Relaxed structures: I-42d CuInS2(110) on P4/nmm SnO(001)

2 cells of CuInS2(110) on 6 of SnO(001), with [1-10] along [100]; the film is strained by +2.6% and −2.3% in the plane and −0.6% along its normal. The learned potential PET-MAD placed the film on the substrate, for up to three pairs of terminations. DFT then relaxed up to 6 Å on each side of the interface, with the rest of the substrate held and the rest of the film rigid, and the same atoms of each slab alone.

The interface (24 Cu, 24 In, 60 O, 48 S and 60 Sn atoms), relaxed in r2SCAN+rVV10:
216
Lattice="7.5945 0 0 0 11.3917 0 0 0 60.48" pbc="T T F"
Sn 3.792 1.901 7.463
Sn 7.59 1.901 7.463
Sn 3.792 5.698 7.463
Sn 7.59 5.698 7.463
Sn 3.792 9.496 7.463
Sn 7.59 9.496 7.463
O 3.792 0.003 8.625
O 7.589 0.003 8.625
O 1.893 1.902 8.626
O 5.69 1.902 8.626
O 3.792 3.801 8.625
O 7.589 3.801 8.625
O 1.893 5.699 8.626
O 5.69 5.699 8.626
O 3.792 7.598 8.625
O 7.589 7.598 8.625
O 1.893 9.496 8.626
O 5.69 9.496 8.626
Sn 1.894 0.003 9.778
Sn 5.692 0.003 9.778
Sn 1.894 3.8 9.778
Sn 5.692 3.8 9.778
Sn 1.894 7.598 9.778
Sn 5.692 7.598 9.778
Sn 0 1.899 12.369
Sn 3.797 1.899 12.369
Sn 0 5.696 12.369
Sn 3.797 5.696 12.369
Sn 0 9.493 12.369
Sn 3.797 9.493 12.369
O 0 0 13.521
O 3.797 0 13.521
O 1.899 1.899 13.521
O 5.696 1.899 13.521
O 0 3.797 13.521
O 3.797 3.797 13.521
O 1.899 5.696 13.521
O 5.696 5.696 13.521
O 0 7.594 13.521
O 3.797 7.594 13.521
O 1.899 9.493 13.521
O 5.696 9.493 13.521
Sn 1.899 0 14.672
Sn 5.696 0 14.672
Sn 1.899 3.797 14.672
Sn 5.696 3.797 14.672
Sn 1.899 7.594 14.672
Sn 5.696 7.594 14.672
Sn 0 1.899 17.14
Sn 3.797 1.899 17.14
Sn 0 5.696 17.14
Sn 3.797 5.696 17.14
Sn 0 9.493 17.14
Sn 3.797 9.493 17.14
O 0 0 18.291
O 3.797 0 18.291
O 1.899 1.899 18.291
O 5.696 1.899 18.291
O 0 3.797 18.291
O 3.797 3.797 18.291
O 1.899 5.696 18.291
O 5.696 5.696 18.291
O 0 7.594 18.291
O 3.797 7.594 18.291
O 1.899 9.493 18.291
O 5.696 9.493 18.291
Sn 1.899 0 19.443
Sn 5.696 0 19.443
Sn 1.899 3.797 19.443
Sn 5.696 3.797 19.443
Sn 1.899 7.594 19.443
Sn 5.696 7.594 19.443
Sn 0 1.899 21.91
Sn 3.797 1.899 21.91
Sn 0 5.696 21.91
Sn 3.797 5.696 21.91
Sn 0 9.493 21.91
Sn 3.797 9.493 21.91
O 0 0 23.062
O 3.797 0 23.062
O 1.899 1.899 23.062
O 5.696 1.899 23.062
O 0 3.797 23.062
O 3.797 3.797 23.062
O 1.899 5.696 23.062
O 5.696 5.696 23.062
O 0 7.594 23.062
O 3.797 7.594 23.062
O 1.899 9.493 23.062
O 5.696 9.493 23.062
Sn 1.899 0 24.214
Sn 5.696 0 24.214
Sn 1.899 3.797 24.214
Sn 5.696 3.797 24.214
Sn 1.899 7.594 24.214
Sn 5.696 7.594 24.214
Sn 3.809 1.849 26.601
Sn 7.576 1.84 26.604
Sn 3.793 5.739 26.938
Sn 7.592 5.737 26.948
Sn 0.018 9.466 26.934
Sn 3.775 9.463 26.94
O 1.897 1.942 27.651
O 5.691 1.916 27.66
O 0.005 0.029 27.844
O 3.786 0.035 27.862
O 3.798 3.761 27.889
O 7.582 3.76 27.907
O 1.898 5.651 28.1
O 1.895 9.484 28.143
O 5.694 9.461 28.088
O 5.689 5.685 28.169
O 3.797 7.569 28.202
O 7.589 7.571 28.207
Sn 1.897 3.646 28.882
Sn 1.905 0.101 29.116
Sn 5.687 0.123 29.097
Sn 5.695 3.608 29.055
Sn 5.696 7.569 29.198
Sn 1.897 7.619 29.387
S 7.43 5.193 31.537
S 0.066 10.195 31.463
S 3.697 10.324 31.476
S 3.857 5.043 31.563
In 1.75 3.735 31.74
Cu 5.724 3.709 31.688
In 5.597 8.853 31.785
Cu 1.948 8.978 31.772
Cu 3.797 0.437 33.2
S 5.568 1.96 33.16
In 7.564 0.46 33.322
S 2.001 1.914 33.414
S 1.733 7.583 33.526
Cu 7.549 6.132 33.573
In 3.776 6.225 33.7
S 5.807 7.594 33.852
S 3.859 10.578 35.221
Cu 1.867 3.221 35.31
In 5.675 3.248 35.329
S 0.095 4.695 35.328
In 1.86 9.12 35.449
Cu 5.635 9.168 35.505
S 7.443 10.57 35.475
S 3.649 4.664 35.594
S 1.751 1.931 37.219
S 5.549 7.626 37.219
In 3.765 0.486 37.334
Cu 7.557 0.49 37.333
Cu 3.76 6.186 37.333
In 7.563 6.182 37.334
S 5.774 1.938 37.448
S 1.977 7.634 37.448
S 3.877 4.784 39.149
S 0.08 10.48 39.149
In 1.866 3.336 39.263
Cu 5.66 3.337 39.27
Cu 1.863 9.033 39.27
In 5.664 9.031 39.263
S 7.447 4.779 39.379
S 3.65 10.475 39.379
S 5.549 1.931 41.082
S 1.751 7.626 41.082
Cu 3.76 0.49 41.196
In 7.563 0.486 41.198
In 3.765 6.182 41.198
Cu 7.557 6.186 41.196
S 1.977 1.938 41.312
S 5.774 7.634 41.312
S 0.08 4.784 43.012
S 3.877 10.48 43.012
Cu 1.863 3.337 43.133
In 5.664 3.336 43.126
In 1.866 9.031 43.126
Cu 5.66 9.033 43.133
S 3.65 4.779 43.242
S 7.447 10.475 43.242
S 1.751 1.931 44.945
S 5.549 7.626 44.945
In 3.765 0.486 45.061
Cu 7.557 0.49 45.06
Cu 3.76 6.186 45.06
In 7.563 6.182 45.061
S 5.774 1.938 45.175
S 1.977 7.634 45.175
S 3.877 4.784 46.875
S 0.08 10.48 46.875
In 1.866 3.336 46.989
Cu 5.66 3.337 46.996
Cu 1.863 9.033 46.996
In 5.664 9.031 46.989
S 7.447 4.779 47.106
S 3.65 10.475 47.106
S 5.559 1.942 48.8
S 1.761 7.638 48.8
Cu 3.776 0.498 48.938
In 7.544 0.471 48.928
In 3.747 6.167 48.928
Cu 7.573 6.194 48.938
S 1.964 1.923 49.037
S 5.761 7.618 49.037
S 0.17 4.732 50.709
S 3.967 10.428 50.709
In 5.735 3.363 50.854
S 3.643 4.701 50.933
In 1.937 9.059 50.854
S 7.44 10.397 50.933
Cu 1.886 3.126 51.02
Cu 5.683 8.822 51.02
Cu 0.005 0.841 52.173
In 3.628 0.925 52.228
Cu 3.802 6.536 52.173
In 7.425 6.621 52.228
S 5.753 1.933 52.856
S 1.956 7.629 52.856
S 1.68 2.014 52.988
S 5.477 7.71 52.988

The strained slab of I-42d CuInS2(110) alone (24 Cu, 24 In and 48 S atoms), relaxed in r2SCAN+rVV10:
96
Lattice="7.5945 0 0 0 11.3917 0 0 0 35.84" pbc="T T F"
S 7.338 4.859 7.099
S 3.54 10.555 7.099
S 3.836 4.778 7.212
S 0.039 10.473 7.213
In 1.706 3.767 7.826
In 5.503 9.463 7.826
Cu 5.668 3.676 7.892
Cu 1.871 9.371 7.892
Cu 3.769 0.294 9.053
S 5.516 1.854 9.145
Cu 7.566 5.988 9.053
S 1.718 7.55 9.145
In 0.011 0.509 9.225
In 3.808 6.205 9.224
S 2.05 1.882 9.357
S 5.847 7.577 9.357
S 0.056 4.763 11.036
S 3.853 10.459 11.036
Cu 1.862 3.328 11.143
Cu 5.659 9.023 11.143
In 5.628 3.32 11.156
In 1.831 9.015 11.156
S 3.635 4.788 11.28
S 7.433 10.483 11.28
S 1.734 1.923 12.978
S 5.532 7.619 12.978
In 3.748 0.479 13.093
Cu 7.54 0.483 13.092
Cu 3.743 6.179 13.092
In 7.546 6.175 13.093
S 5.757 1.93 13.207
S 1.96 7.626 13.207
S 3.86 4.776 14.908
S 0.063 10.472 14.908
In 1.849 3.328 15.021
Cu 5.643 3.33 15.029
Cu 1.845 9.026 15.029
In 5.646 9.024 15.021
S 7.43 4.772 15.138
S 3.633 10.468 15.138
S 5.532 1.923 16.841
S 1.734 7.619 16.841
Cu 3.743 0.483 16.955
In 7.546 0.479 16.956
In 3.748 6.175 16.956
Cu 7.54 6.179 16.955
S 1.96 1.93 17.07
S 5.757 7.626 17.07
S 0.063 4.776 18.771
S 3.86 10.472 18.771
Cu 1.845 3.33 18.892
In 5.646 3.328 18.885
In 1.849 9.024 18.885
Cu 5.643 9.026 18.892
S 3.633 4.772 19.001
S 7.43 10.468 19.001
S 1.734 1.923 20.704
S 5.532 7.619 20.704
In 3.748 0.479 20.82
Cu 7.54 0.483 20.818
Cu 3.743 6.179 20.818
In 7.546 6.175 20.82
S 5.757 1.93 20.933
S 1.96 7.626 20.933
S 3.86 4.776 22.634
S 0.063 10.472 22.634
In 1.849 3.328 22.748
In 5.646 9.024 22.748
Cu 5.643 3.33 22.755
Cu 1.845 9.026 22.755
S 7.43 4.772 22.864
S 3.633 10.468 22.864
S 5.541 1.935 24.559
S 1.744 7.631 24.559
Cu 3.759 0.49 24.697
In 7.527 0.463 24.687
In 3.729 6.159 24.687
Cu 7.556 6.186 24.697
S 1.946 1.915 24.796
S 5.744 7.611 24.796
S 0.153 4.724 26.467
S 3.95 10.42 26.467
In 5.717 3.355 26.613
In 1.92 9.051 26.613
S 3.625 4.694 26.692
S 7.423 10.39 26.692
Cu 1.869 3.118 26.779
Cu 5.666 8.814 26.779
Cu 7.582 0.833 27.932
Cu 3.785 6.529 27.932
In 3.611 0.918 27.987
In 7.408 6.614 27.987
S 5.736 1.926 28.614
S 1.939 7.622 28.614
S 1.663 2.007 28.746
S 5.46 7.703 28.746
